Relaxed structures from a DFT study of these cases:
- cleavage on the (311) plane of CaF2 (Fm-3m); fluorite-type structure
- the (311) surface of CaF2 (Fm-3m); fluorite-type structure, a corrugated cut whose sides interlock by 0.82 Å, with F outermost on both sides

They can include metastable forms, forms that only their symmetry keeps from distorting, and reference structures, such as a clean host or a free molecule. Many lattices were held, and may come from another functional. Learned potentials proposed many of the starting structures, and made any amorphous part.

A slab (10 Ca and 20 F atoms), relaxed in r2SCAN with the first 8 atoms held:
30
Lattice="3.8431 0 0 1.9216 6.3731 0 0 0 29.7" pbc="T T F"
F 1.921 5.215 12.804
F 1.921 0.58 13.623
Ca 3.843 4.635 14.033
F 3.843 2.318 14.443
F 1.921 4.056 15.262
Ca 1.921 1.738 15.672
F 3.843 5.794 16.082
F 3.843 1.159 16.901
F 1.921 3.705 6.398
Ca 3.843 3.267 7.397
F 3.843 1.053 7.916
F 1.921 2.823 8.829
Ca 1.921 0.616 9.16
F 3.843 4.7 9.268
F 1.921 6.363 10.389
Ca 1.921 4.075 10.701
F 1.921 1.733 11.217
F 3.843 3.523 11.903
Ca 3.843 1.164 12.404
Ca 1.921 5.21 17.301
F 1.921 2.851 17.802
F 3.843 4.641 18.488
Ca 3.843 2.298 19.004
F 3.843 0.011 19.316
F 1.921 1.673 20.436
Ca 3.843 5.758 20.545
F 3.843 3.55 20.876
F 1.921 5.32 21.789
Ca 1.921 3.107 22.308
F 3.843 2.668 23.307
